Relaxed structures from a DFT study of these cases:
- an O vacancy with added N near the interface of amorphous Al2O3 on bixbyite In2O3(001)
- an O vacancy near the interface of amorphous Al2O3 on bixbyite In2O3(001)

They can include metastable forms and reference structures, such as a clean host or a free molecule. Learned potentials proposed many of the starting structures, and made any amorphous part.

A periodic cell (Al44In48NO137, charge +3, net moment 2 μB), relaxed in r2SCAN:
230
Lattice="10.1571 0 0 0 10.1571 0 0 0 26.5713" pbc="T T T"
O 1.748 4.307 0.028
O 6.463 4.163 0.092
O 8.799 6.392 0.068
O 3.801 9.649 0.297
In 2.687 7.965 1.034
In 7.794 2.74 1.121
In 0.024 4.952 1.131
In 0.136 9.912 1.069
In 5.253 0.651 1.224
In 2.653 2.795 1.188
In 7.571 7.824 1.181
In 5.336 5.519 1.319
O 9.269 1.297 2.079
O 1.212 6.476 2.065
O 6.248 9.161 2.138
O 4.119 4.102 2.17
O 3.982 6.876 2.358
O 1.659 9.27 2.413
O 3.604 1.394 2.52
O 8.674 4.153 2.5
O 9.041 8.718 2.487
O 6.45 1.803 2.614
O 1.308 3.693 2.61
O 6.778 6.399 2.558
In 7.766 0.167 3.332
In 2.622 5.285 3.31
In 0.437 7.78 3.636
In 4.854 2.724 3.747
In 9.94 2.704 3.679
In 5.492 7.808 3.7
In 2.631 0.196 4.005
In 7.744 5.24 4.085
O 1.305 1.733 4.819
O 6.391 3.691 4.83
O 9.072 6.819 4.796
O 3.953 8.75 4.766
O 8.706 1.287 4.859
O 3.605 4.158 4.887
O 1.675 6.376 4.854
O 6.755 9.214 4.866
O 1.211 9.122 5.194
O 4.065 1.354 5.263
O 9.163 4.034 5.263
O 6.271 6.45 5.253
In 0.109 0.491 6.207
In 2.645 2.705 6.218
In 7.733 2.69 6.225
In 5.178 4.898 6.241
In 0.119 5.579 6.211
In 2.623 7.78 6.208
In 7.717 7.777 6.207
In 5.179 9.971 6.213
O 6.299 1.348 7.181
O 1.22 4.031 7.204
O 4.043 6.424 7.199
O 9.152 9.102 7.174
O 8.682 6.335 7.549
O 3.606 9.185 7.548
O 1.685 1.256 7.574
O 9.072 1.705 7.636
O 6.748 4.1 7.566
O 1.3 6.794 7.636
O 6.368 8.731 7.628
O 3.983 3.642 7.665
In 7.719 0.134 8.378
In 2.636 5.209 8.415
In 0.472 2.66 8.745
In 9.895 7.741 8.736
In 4.829 7.753 8.733
In 5.522 2.669 8.759
In 2.632 0.119 9.095
In 7.73 5.201 9.081
O 6.365 6.77 9.843
O 6.746 1.217 9.935
O 3.99 1.682 9.938
O 9.082 3.61 9.857
O 1.279 8.695 9.87
O 8.655 9.155 9.936
O 1.701 4.071 9.99
O 3.605 6.295 9.978
O 6.322 4.001 10.325
O 9.15 6.384 10.333
O 4.035 9.075 10.321
O 1.214 1.302 10.363
In 7.756 2.628 11.234
In 2.62 7.705 11.25
In 5.19 0.43 11.284
In 2.659 2.611 11.33
In 0.101 4.818 11.265
In 5.221 5.557 11.282
In 7.67 7.724 11.261
In 0.053 9.919 11.251
O 4.143 3.989 12.286
O 6.222 9.04 12.295
O 9.128 1.26 12.359
O 1.164 6.332 12.38
O 6.461 1.692 12.642
O 8.719 4.033 12.62
O 6.765 6.303 12.636
O 1.573 9.03 12.603
O 1.335 3.574 12.727
O 3.969 6.814 12.716
O 9.023 8.684 12.651
O 3.654 1.188 12.809
In 2.686 5.166 13.367
In 7.65 -0.001 13.47
In 4.999 2.638 13.778
In 9.93 2.612 13.809
In 0.276 7.645 13.787
In 5.479 7.67 13.954
In 7.85 5.221 14.121
In 2.583 9.98 14.075
O 1.274 1.364 14.796
O 3.431 3.605 14.908
O 8.839 6.877 14.942
O 6.923 8.87 15.001
O 6.716 3.523 15.061
O 4.109 9.055 15.109
O 8.765 0.999 15.242
O 2.336 6.166 15.204
O 5.8 1.211 15.254
O 9.375 3.998 15.328
O 5.925 6.017 15.252
O 1.127 8.767 15.46
Al 7.321 1.954 15.749
Al 2.315 2.432 15.725
Al 7.931 7.947 16.07
Al 0.022 0.016 16.212
Al 4.808 0.118 16.169
Al 6.128 4.684 16.316
Al 3.119 4.9 16.299
O 3.373 1.259 16.647
O 1.649 3.843 16.569
Al 1.772 7.231 16.615
Al 0.022 4.6 16.764
O 9.163 8.872 17.028
O 4.654 4.122 17.14
O 0.216 6.349 17.141
O 7.55 4.808 17.395
O 0.783 0.949 17.463
O 7.305 2.076 17.494
O 7.036 7.431 17.515
O 2.931 6.122 17.559
O 5.63 9.897 17.661
Al 2.326 1.184 18.143
O 1.513 8.275 18.154
Al 9.929 7.741 18.286
O 9.786 3.784 18.38
Al 8.035 3.373 18.524
Al 6.583 0.904 18.668
Al 4.246 3.375 18.689
Al 7.469 6.092 18.654
Al 5.892 8.299 18.68
O 2.529 2.833 18.807
O 4.169 7.913 18.943
Al 3.211 6.232 19.307
O 3.153 0.307 19.425
O 5.259 2.047 19.425
Al 2.678 8.759 19.447
Al 1.075 3.733 19.457
O 8.955 6.723 19.522
O 7.009 4.257 19.721
O 6.295 6.81 19.74
O 6.909 9.588 19.663
O 7.957 1.898 19.84
O 4.238 4.737 19.784
O 9.713 9.152 19.814
O 1.684 5.288 19.943
N 0.691 9.619 20.228
O 2.475 7.435 20.604
Al 4.205 1.029 20.785
Al 6.572 2.754 20.897
O 0.488 2.863 20.934
Al 5.954 5.509 20.874
Al 8.179 9.549 20.859
Al 9.085 2.131 21.257
Al 8.644 6.618 21.369
O 3.287 2.428 21.537
Al 3.865 4.276 21.61
O 5.802 1.234 21.692
O 4.443 6.127 21.695
Al 1.671 6.158 21.667
O 5.572 3.916 21.834
O 3.772 9.568 21.774
O 9.084 0.491 21.923
O 7.899 8.199 21.91
O 7.364 5.643 21.953
O 7.919 3.029 22.12
O 10.102 5.959 22.157
Al 3.899 7.726 22.235
Al 1.658 2.821 22.37
O 2.309 4.572 22.371
O 1.414 1.036 22.835
O 2.383 7.274 23.022
Al 2.935 0.179 23.12
Al 7.064 4.243 23.209
Al 10.112 0.137 23.392
Al 5.797 1.231 23.476
Al 6.918 8.252 23.464
O 5.179 7.81 23.579
Al 10.07 5.011 23.742
O 0.696 3.362 23.881
O 4.127 1.079 24.038
O 0.072 8.643 23.953
O 6.903 10.018 23.981
O 6.235 2.775 24.172
O 8.477 4.702 24.312
O 6.137 5.371 24.273
O 7.949 7.356 24.53
Al 1.732 7.919 24.593
O 2.508 9.509 24.562
O 9.394 1.099 24.721
O 0.859 6.11 24.772
Al 4.874 6.477 24.889
O 4.002 4.719 25.146
Al 7.892 0.375 25.396
Al 0.294 2.436 25.409
Al 2.389 5.357 25.423
Al 7.473 5.777 25.421
Al 9.451 7.803 25.449
Al 5.25 3.443 25.495
O 3.166 6.992 25.613
Al 3.222 0.654 25.666
O 1.592 1.432 26.244
O 6.002 6.811 26.333
O 0.888 8.271 26.335
O 8.584 9.187 26.328
O 4.232 2.163 26.368
O 6.906 1.209 26.516
O 9.457 3.282 26.542

A periodic cell (Al44In48NO137, charge -1), relaxed in r2SCAN:
230
Lattice="10.1571 0 0 0 10.1571 0 0 0 26.5713" pbc="T T T"
O 1.585 1.072 0.002
O 6.57 4.005 0.14
O 1.967 4.531 0.21
O 3.875 9.412 0.335
In 2.653 7.717 0.928
In 0.098 4.936 1.03
In 7.892 2.659 1.142
In 7.589 7.709 1.142
In 0.207 9.789 1.076
In 2.713 2.794 1.187
In 5.293 5.386 1.177
In 5.272 0.531 1.256
O 9.312 1.205 2.107
O 1.183 6.405 2.136
O 6.303 9.064 2.134
O 4.2 3.999 2.23
O 3.988 6.756 2.304
O 1.716 9.124 2.415
O 3.649 1.315 2.535
O 8.762 4.119 2.479
O 6.754 6.288 2.499
O 9.063 8.622 2.468
O 6.497 1.704 2.63
O 1.377 3.604 2.65
In 7.821 0.093 3.33
In 2.648 5.216 3.305
In 9.983 2.661 3.678
In 0.478 7.732 3.651
In 5.503 7.719 3.651
In 4.909 2.654 3.758
In 2.655 0.134 3.981
In 7.782 5.204 4.039
O 3.998 8.699 4.744
O 1.347 1.689 4.829
O 6.438 3.658 4.821
O 9.096 6.79 4.797
O 6.781 9.165 4.849
O 8.74 1.254 4.868
O 3.651 4.121 4.903
O 1.728 6.335 4.876
O 6.314 6.419 5.226
O 1.244 9.095 5.207
O 4.09 1.313 5.273
O 9.204 4.017 5.254
In 0.151 0.484 6.226
In 2.683 2.691 6.228
In 7.775 2.684 6.231
In 5.217 4.884 6.238
In 0.15 5.572 6.224
In 2.668 7.764 6.215
In 7.748 7.762 6.209
In 5.225 9.948 6.204
O 6.332 1.351 7.177
O 1.267 4.038 7.2
O 4.099 6.431 7.193
O 9.176 9.109 7.171
O 3.636 9.199 7.538
O 1.715 1.272 7.581
O 9.116 1.719 7.642
O 6.799 4.12 7.554
O 8.727 6.352 7.55
O 1.331 6.809 7.643
O 6.406 8.74 7.62
O 4.023 3.653 7.669
In 7.747 0.161 8.408
In 2.683 5.24 8.438
In 0.499 2.701 8.771
In 5.573 2.702 8.783
In 4.859 7.792 8.759
In 9.947 7.784 8.766
In 2.68 0.168 9.112
In 7.765 5.25 9.1
O 6.419 6.836 9.839
O 6.791 1.286 9.944
O 4.015 1.739 9.929
O 9.113 3.669 9.858
O 1.328 8.762 9.879
O 8.722 9.216 9.933
O 1.713 4.132 9.977
O 3.631 6.39 9.961
O 6.363 4.072 10.3
O 9.192 6.444 10.329
O 4.092 9.159 10.316
O 1.258 1.37 10.357
In 5.189 0.544 11.347
In 7.782 2.724 11.29
In 0.135 4.888 11.309
In 5.254 5.621 11.296
In 2.678 7.83 11.307
In 7.725 7.809 11.299
In 0.116 10.011 11.311
In 2.693 2.697 11.358
O 4.148 4.053 12.173
O 6.285 9.153 12.245
O 1.232 6.443 12.345
O 9.175 1.387 12.369
O 6.416 1.827 12.645
O 8.736 4.14 12.624
O 6.806 6.381 12.609
O 9.093 8.792 12.648
O 1.687 9.213 12.646
O 1.352 3.664 12.729
O 4.027 6.893 12.683
O 3.64 1.326 12.85
In 2.734 5.28 13.393
In 7.665 0.166 13.469
In 0.396 7.758 13.805
In 9.996 2.749 13.918
In 4.954 2.755 13.91
In 5.504 7.762 13.953
In 7.858 5.319 14.177
In 2.557 0.098 14.28
O 3.753 4.197 14.812
O 8.91 7.006 14.866
O 6.979 8.97 14.894
O 4.168 9.11 14.992
O 1.09 1.456 15.074
O 6.734 3.587 15.092
O 8.708 1.167 15.192
O 6.025 6.135 15.227
O 2.201 6.339 15.245
O 5.864 1.286 15.277
O 9.385 4.213 15.284
O 1.109 8.95 15.409
Al 7.325 2.064 15.884
Al 8.014 8.095 15.959
Al 4.781 0.195 16.099
Al 10.156 0.212 16.086
O 3.358 1.23 16.311
Al 6.093 4.764 16.309
Al 3.078 4.95 16.294
O 1.592 3.935 16.431
Al 10.146 4.817 16.748
Al 1.72 7.331 16.667
Al 1.912 2.162 16.752
O 9.146 9.101 16.907
O 4.649 4.109 17.122
O 0.152 6.571 17.184
O 7.546 4.922 17.271
O 7.103 7.605 17.37
O 0.636 1.112 17.519
O 7.491 1.984 17.643
O 2.957 6.184 17.642
O 5.588 9.895 17.566
O 1.476 8.569 17.967
Al 9.864 8.145 18.326
O 9.831 4.099 18.351
Al 7.594 6.227 18.367
O 2.433 2.859 18.517
Al 5.905 8.309 18.537
Al 4.164 3.225 18.563
Al 6.495 0.805 18.701
Al 8.457 2.957 18.953
O 4.186 8.118 18.997
Al 0.67 0.793 19.29
O 6.129 6.513 19.309
Al 2.59 8.787 19.292
O 4.982 1.811 19.363
Al 3.635 6.357 19.351
O 8.865 6.957 19.437
Al 1.082 3.647 19.457
O 6.834 9.385 19.59
O 9.733 9.525 19.609
O 7.059 3.858 19.73
O 4.28 4.578 19.68
O 2.4 0.313 19.781
O 7.619 1.416 20.043
N 10.094 2.314 20.047
O 2.123 7.311 20.139
Al 5.983 5.223 20.539
O 1.892 4.781 20.619
Al 8.234 9.842 20.66
Al 3.903 1.038 20.756
Al 6.486 2.555 20.944
O 4.314 6.297 21.2
Al 8.506 6.799 21.216
O 3.085 2.465 21.53
Al 3.648 4.279 21.497
Al 1.536 6.341 21.467
O 5.513 1.213 21.742
Al 9.344 2.293 21.721
O 7.279 5.681 21.719
O 5.46 3.926 21.77
O 7.869 8.377 21.8
O 3.721 9.471 21.761
O 9.998 6.155 21.975
O 9.139 0.524 22.067
O 7.774 2.925 22.152
Al 3.995 7.711 22.201
O 0.251 3.396 22.662
O 2.355 7.304 22.77
O 1.48 0.932 22.952
Al 1.943 2.814 22.952
Al 6.918 4.234 23.074
O 2.846 4.465 23.113
Al 2.927 10.125 23.188
Al 6.934 8.292 23.345
Al 0 0.032 23.41
Al 9.948 4.985 23.395
Al 5.71 1.176 23.483
O 5.211 7.741 23.505
O 0.108 8.523 23.945
O 6.881 10.011 23.997
O 4.09 0.889 24.128
O 8.419 4.684 24.149
O 6.139 2.719 24.174
O 6.1 5.378 24.163
O 7.94 7.367 24.435
O 0.886 5.834 24.521
Al 1.747 7.63 24.496
O 2.5 9.284 24.627
O 1.756 2.977 24.734
O 9.492 1.002 24.802
Al 4.856 6.371 24.905
Al 2.439 4.776 25.045
Al 7.484 5.779 25.258
Al 7.914 0.326 25.387
O 3.151 6.771 25.358
Al 9.443 7.752 25.396
Al 0.476 2.168 25.613
Al 5.335 3.22 25.644
O 4.227 4.604 25.605
Al 3.218 0.413 25.745
O 6.054 6.744 26.285
O 0.88 8.027 26.313
O 8.606 9.121 26.319
O 4.237 1.952 26.443
O 6.935 1.159 26.525
O 8.801 6.315 26.528
O 9.603 3.171 26.567

A periodic cell (Al44In48NO137, charge -1), relaxed in r2SCAN:
230
Lattice="10.1571 0 0 0 10.1571 0 0 0 26.5713" pbc="T T T"
O 6.485 4.027 0.14
O 1.968 4.524 0.272
O 3.883 9.483 0.361
In 2.68 7.773 0.942
In 7.891 2.7 1.101
In 0.085 4.972 1.052
In 7.595 7.761 1.141
In 0.214 9.838 1.056
In 5.295 0.585 1.248
In 2.699 2.787 1.23
In 5.33 5.436 1.244
O 9.316 1.246 2.095
O 1.193 6.436 2.142
O 6.305 9.102 2.14
O 4.196 4.038 2.235
O 4.002 6.796 2.339
O 1.717 9.17 2.415
O 8.747 4.141 2.47
O 6.784 6.339 2.522
O 9.07 8.665 2.473
O 3.662 1.342 2.553
O 6.508 1.748 2.629
O 1.374 3.63 2.685
In 7.825 0.126 3.321
In 2.65 5.245 3.311
In 0.479 7.764 3.645
In 9.976 2.675 3.677
In 5.516 7.76 3.667
In 4.915 2.681 3.762
In 2.662 0.154 3.989
In 7.79 5.225 4.05
O 1.346 1.702 4.834
O 6.443 3.681 4.827
O 9.104 6.809 4.799
O 4.002 8.724 4.76
O 8.741 1.271 4.869
O 3.654 4.141 4.91
O 1.728 6.357 4.881
O 6.79 9.192 4.856
O 6.317 6.438 5.236
O 1.248 9.109 5.212
O 4.097 1.335 5.282
O 9.205 4.032 5.255
In 0.152 0.494 6.225
In 2.684 2.704 6.227
In 7.776 2.695 6.231
In 5.219 4.899 6.243
In 0.155 5.585 6.221
In 2.67 7.776 6.219
In 7.753 7.777 6.21
In 5.227 9.964 6.211
O 6.338 1.36 7.181
O 1.264 4.046 7.203
O 4.097 6.439 7.197
O 9.183 9.116 7.176
O 3.64 9.204 7.545
O 1.718 1.278 7.583
O 9.116 1.724 7.641
O 6.798 4.123 7.557
O 8.729 6.357 7.551
O 1.335 6.815 7.649
O 6.408 8.748 7.625
O 4.024 3.661 7.675
In 7.753 0.162 8.408
In 2.68 5.24 8.439
In 0.501 2.698 8.768
In 5.569 2.699 8.782
In 4.862 7.791 8.759
In 9.947 7.781 8.768
In 2.676 0.161 9.113
In 7.768 5.244 9.097
O 6.417 6.824 9.836
O 6.788 1.276 9.943
O 4.013 1.726 9.927
O 9.113 3.658 9.86
O 1.329 8.753 9.888
O 8.722 9.209 9.936
O 1.713 4.121 9.98
O 3.632 6.382 9.962
O 6.367 4.06 10.301
O 9.193 6.431 10.33
O 4.09 9.148 10.32
O 1.25 1.357 10.358
In 5.19 0.528 11.343
In 7.783 2.704 11.285
In 0.136 4.871 11.307
In 5.247 5.601 11.286
In 2.682 7.816 11.311
In 7.727 7.791 11.292
In 0.12 9.992 11.319
In 2.682 2.674 11.356
O 4.138 4.027 12.162
O 6.286 9.131 12.239
O 1.234 6.424 12.333
O 9.172 1.364 12.375
O 6.417 1.811 12.639
O 8.744 4.113 12.624
O 6.799 6.359 12.601
O 9.099 8.763 12.645
O 1.349 3.641 12.743
O 4.031 6.867 12.683
O 1.687 9.186 12.662
O 3.626 1.294 12.842
In 2.729 5.261 13.385
In 7.669 0.126 13.457
In 0.407 7.729 13.813
In 4.927 2.722 13.884
In 9.992 2.716 13.93
In 5.517 7.727 13.948
In 7.865 5.297 14.15
In 2.563 0.057 14.299
O 3.818 4.234 14.801
O 8.908 6.982 14.85
O 6.984 8.938 14.896
O 4.165 9.025 14.994
O 1.058 1.394 15.07
O 6.721 3.548 15.098
O 8.683 1.12 15.205
O 5.819 1.211 15.207
O 6.105 6.114 15.25
O 2.148 6.29 15.232
O 9.342 4.178 15.3
O 1.111 8.895 15.445
Al 7.258 1.984 15.816
Al 8.016 8.058 15.964
Al 4.782 0.114 16.094
Al 10.154 0.166 16.113
O 3.35 1.157 16.232
O 1.598 3.851 16.344
Al 6.062 4.723 16.287
Al 3.062 4.901 16.285
Al 1.926 2.087 16.748
Al 0.064 4.771 16.694
Al 1.673 7.282 16.673
O 9.139 9.059 16.932
O 4.643 4.085 17.111
O 0.101 6.506 17.158
O 7.481 4.829 17.414
O 7.076 7.558 17.356
O 0.668 1.044 17.536
O 7.319 2.03 17.576
O 2.833 6.087 17.636
O 5.568 9.854 17.585
O 1.473 8.467 18.026
O 9.792 3.974 18.262
O 2.472 2.825 18.424
Al 7.625 6.282 18.407
Al 9.873 8.152 18.384
Al 8.069 3.417 18.466
Al 4.188 3.197 18.561
Al 5.857 8.242 18.584
Al 6.493 0.771 18.732
O 4.138 7.949 18.977
Al 0.733 0.772 19.338
O 4.991 1.788 19.366
Al 1.088 3.587 19.382
Al 3.316 6.184 19.411
O 6.238 6.561 19.404
Al 2.606 8.716 19.351
O 8.928 6.93 19.456
O 6.821 9.346 19.595
O 9.745 9.522 19.627
O 6.957 3.881 19.739
O 4.32 4.554 19.664
O 2.485 0.265 19.752
O 7.634 1.385 20.047
N 0.282 2.253 20.243
O 1.937 4.92 20.241
O 2.113 7.352 20.34
Al 5.955 5.284 20.59
Al 8.233 9.841 20.665
Al 3.92 1.013 20.765
Al 6.511 2.539 20.932
O 4.293 6.246 21.234
Al 8.57 6.772 21.255
Al 3.7 4.242 21.433
O 3.13 2.475 21.545
Al 9.309 2.286 21.633
O 5.523 1.215 21.744
O 7.315 5.664 21.746
Al 1.666 6.163 21.654
O 5.459 3.936 21.804
O 7.896 8.353 21.806
O 3.738 9.487 21.79
O 10.054 6.102 22.022
O 9.111 0.522 22.076
O 7.759 2.93 22.139
Al 3.984 7.714 22.188
O 0.119 3.367 22.723
O 2.486 4.668 22.705
Al 1.818 2.837 22.804
O 2.409 7.335 22.893
O 1.491 0.951 22.965
Al 6.934 4.24 23.083
Al 2.942 10.148 23.214
Al 6.941 8.299 23.338
Al 10.155 0.06 23.398
Al 9.937 4.971 23.445
Al 5.733 1.19 23.48
O 5.215 7.746 23.497
O 0.117 8.555 23.968
O 6.895 10.02 23.997
O 4.122 0.904 24.145
O 6.16 2.73 24.184
O 8.408 4.697 24.201
O 6.106 5.399 24.172
O 7.939 7.393 24.454
O 1.774 3.091 24.633
O 0.864 5.857 24.599
Al 1.762 7.704 24.556
O 2.495 9.353 24.678
O 9.512 1.032 24.808
Al 4.828 6.387 24.887
Al 2.34 4.829 25.14
O 4.123 4.61 25.349
Al 7.47 5.814 25.265
Al 7.931 0.353 25.375
Al 9.446 7.778 25.403
Al 0.501 2.243 25.55
O 3.147 6.84 25.477
Al 5.274 3.281 25.584
Al 3.239 0.477 25.754
O 6.024 6.749 26.297
O 0.871 8.077 26.345
O 8.609 9.15 26.322
O 4.233 2.017 26.448
O 6.962 1.173 26.532
O 9.62 3.222 26.542
O 1.602 1.165 26.552
O 8.788 6.346 26.552

A periodic cell (Al44In48NO137, net moment 1 μB), relaxed in r2SCAN:
230
Lattice="10.1571 0 0 0 10.1571 0 0 0 26.5713" pbc="T T T"
O 6.486 4.031 0.133
O 1.961 4.519 0.284
O 3.879 9.474 0.351
In 2.675 7.771 0.958
In 7.877 2.695 1.117
In 0.081 4.963 1.085
In 7.598 7.755 1.148
In 0.209 9.832 1.07
In 2.701 2.785 1.246
In 5.289 0.574 1.253
In 5.341 5.434 1.262
O 9.312 1.243 2.096
O 1.195 6.438 2.146
O 6.306 9.097 2.139
O 4.198 4.032 2.236
O 4.003 6.792 2.341
O 1.717 9.169 2.416
O 8.738 4.135 2.483
O 6.789 6.338 2.529
O 9.071 8.66 2.473
O 3.661 1.336 2.553
O 6.503 1.742 2.628
O 1.367 3.633 2.69
In 7.823 0.122 3.329
In 2.653 5.244 3.321
In 9.973 2.671 3.688
In 0.478 7.761 3.656
In 5.517 7.759 3.675
In 4.915 2.676 3.77
In 2.661 0.152 3.997
In 7.789 5.223 4.064
O 1.346 1.7 4.837
O 6.442 3.677 4.832
O 9.103 6.808 4.805
O 4 8.722 4.762
O 8.74 1.267 4.872
O 3.655 4.137 4.912
O 1.728 6.354 4.886
O 6.789 9.188 4.859
O 6.316 6.436 5.241
O 1.248 9.107 5.214
O 4.097 1.332 5.284
O 9.205 4.029 5.263
In 0.152 0.492 6.229
In 2.683 2.702 6.231
In 7.776 2.692 6.236
In 5.219 4.896 6.247
In 0.156 5.582 6.227
In 2.67 7.774 6.223
In 7.753 7.775 6.216
In 5.226 9.962 6.214
O 6.336 1.358 7.185
O 1.265 4.044 7.209
O 4.097 6.436 7.202
O 9.183 9.114 7.181
O 3.64 9.202 7.548
O 1.717 1.276 7.587
O 9.115 1.722 7.646
O 6.797 4.121 7.562
O 8.73 6.355 7.556
O 6.409 8.746 7.629
O 4.023 3.659 7.678
O 1.336 6.813 7.654
In 7.753 0.161 8.408
In 2.681 5.238 8.44
In 0.5 2.696 8.768
In 5.57 2.698 8.781
In 4.862 7.789 8.758
In 9.948 7.78 8.767
In 2.677 0.16 9.112
In 7.769 5.242 9.097
O 6.416 6.821 9.838
O 6.79 1.274 9.947
O 4.015 1.726 9.932
O 9.115 3.657 9.867
O 1.328 8.752 9.893
O 8.722 9.209 9.94
O 1.716 4.12 9.987
O 3.633 6.378 9.967
O 6.368 4.058 10.307
O 9.194 6.43 10.334
O 4.089 9.146 10.323
O 1.25 1.357 10.362
In 5.193 0.527 11.334
In 7.784 2.704 11.282
In 0.14 4.872 11.303
In 5.248 5.601 11.282
In 2.682 7.814 11.306
In 7.726 7.79 11.282
In 0.12 9.989 11.313
In 2.681 2.673 11.351
O 4.141 4.027 12.17
O 6.283 9.128 12.24
O 1.234 6.422 12.34
O 9.175 1.362 12.38
O 6.423 1.809 12.642
O 8.753 4.111 12.635
O 6.802 6.361 12.605
O 9.095 8.761 12.649
O 4.029 6.868 12.687
O 1.683 9.182 12.669
O 3.627 1.294 12.847
O 1.357 3.641 12.752
In 7.671 0.125 13.442
In 2.733 5.262 13.38
In 0.402 7.731 13.804
In 4.925 2.729 13.867
In 9.992 2.717 13.918
In 5.519 7.739 13.932
In 7.874 5.306 14.143
In 2.572 0.053 14.288
O 3.814 4.237 14.812
O 8.922 6.975 14.878
O 6.982 8.952 14.897
O 4.165 9.023 15.006
O 1.068 1.4 15.075
O 6.722 3.563 15.089
O 8.686 1.117 15.209
O 5.812 1.227 15.21
O 2.138 6.283 15.243
O 9.338 4.16 15.326
O 6.117 6.144 15.255
O 1.113 8.89 15.452
Al 7.259 1.994 15.794
Al 8.004 8.063 15.96
Al 4.79 0.118 16.093
Al 10.143 0.163 16.092
O 3.353 1.15 16.253
Al 6.048 4.74 16.259
Al 3.06 4.924 16.283
O 1.599 3.864 16.403
Al 1.931 2.084 16.719
Al 0.056 4.772 16.704
Al 1.68 7.308 16.662
O 9.144 9.051 16.932
O 4.65 4.098 17.114
O 0.121 6.5 17.202
O 7.477 4.864 17.399
O 7.073 7.588 17.371
O 0.648 1.064 17.523
O 7.313 2.049 17.563
O 2.85 6.114 17.639
O 5.581 9.879 17.594
O 1.472 8.498 18.032
O 9.777 3.924 18.3
O 2.493 2.793 18.436
Al 8.012 3.461 18.422
Al 7.598 6.304 18.415
Al 9.873 8.108 18.367
Al 4.208 3.2 18.552
Al 5.862 8.278 18.59
Al 6.523 0.796 18.721
O 4.15 7.973 18.984
Al 0.772 0.657 19.254
Al 1.141 3.623 19.316
O 5.031 1.809 19.385
Al 3.35 6.204 19.403
O 6.223 6.585 19.418
Al 2.615 8.703 19.357
O 8.915 6.92 19.46
O 6.826 9.391 19.611
O 9.746 9.498 19.618
O 6.944 3.897 19.73
O 4.312 4.561 19.654
O 2.483 0.259 19.751
O 7.722 1.428 20.049
N 0.283 2.214 20.178
O 1.929 4.902 20.242
O 2.108 7.332 20.319
Al 5.943 5.302 20.603
Al 8.248 9.817 20.673
Al 3.935 1.007 20.772
Al 6.486 2.555 20.918
O 4.287 6.254 21.224
Al 8.568 6.761 21.263
Al 3.684 4.241 21.412
O 3.082 2.472 21.498
Al 9.241 2.259 21.637
O 5.53 1.218 21.741
O 7.307 5.659 21.748
Al 1.667 6.167 21.653
O 5.438 3.934 21.792
O 7.901 8.349 21.806
O 3.738 9.489 21.778
O 10.056 6.092 22.011
O 9.143 0.514 22.061
O 7.732 2.934 22.134
Al 3.991 7.715 22.2
O 0.14 3.357 22.597
O 2.49 4.664 22.693
Al 1.838 2.852 22.841
O 1.493 0.962 22.942
O 2.405 7.345 22.88
Al 6.922 4.237 23.097
Al 2.938 10.146 23.208
Al 6.947 8.291 23.349
Al 0.011 0.063 23.417
Al 9.95 4.95 23.428
Al 5.733 1.188 23.486
O 5.22 7.744 23.497
O 0.113 8.556 23.964
O 6.903 10.021 23.989
O 4.11 0.918 24.128
O 6.153 2.733 24.177
O 8.42 4.673 24.184
O 6.114 5.399 24.176
O 7.947 7.375 24.45
O 1.71 3.126 24.63
O 0.862 5.859 24.578
Al 1.758 7.704 24.556
O 2.489 9.357 24.668
O 9.506 1.047 24.799
Al 4.83 6.372 24.901
Al 2.335 4.861 25.17
O 4.116 4.596 25.332
Al 7.482 5.795 25.274
Al 7.93 0.352 25.382
Al 9.447 7.769 25.407
O 3.138 6.82 25.464
Al 0.484 2.248 25.583
Al 5.27 3.274 25.592
Al 3.233 0.476 25.757
O 6.022 6.741 26.299
O 0.877 8.071 26.335
O 8.611 9.148 26.317
O 4.224 2.01 26.443
O 1.598 1.166 26.547
O 6.948 1.176 26.523
O 9.6 3.228 26.558
O 8.791 6.339 26.553
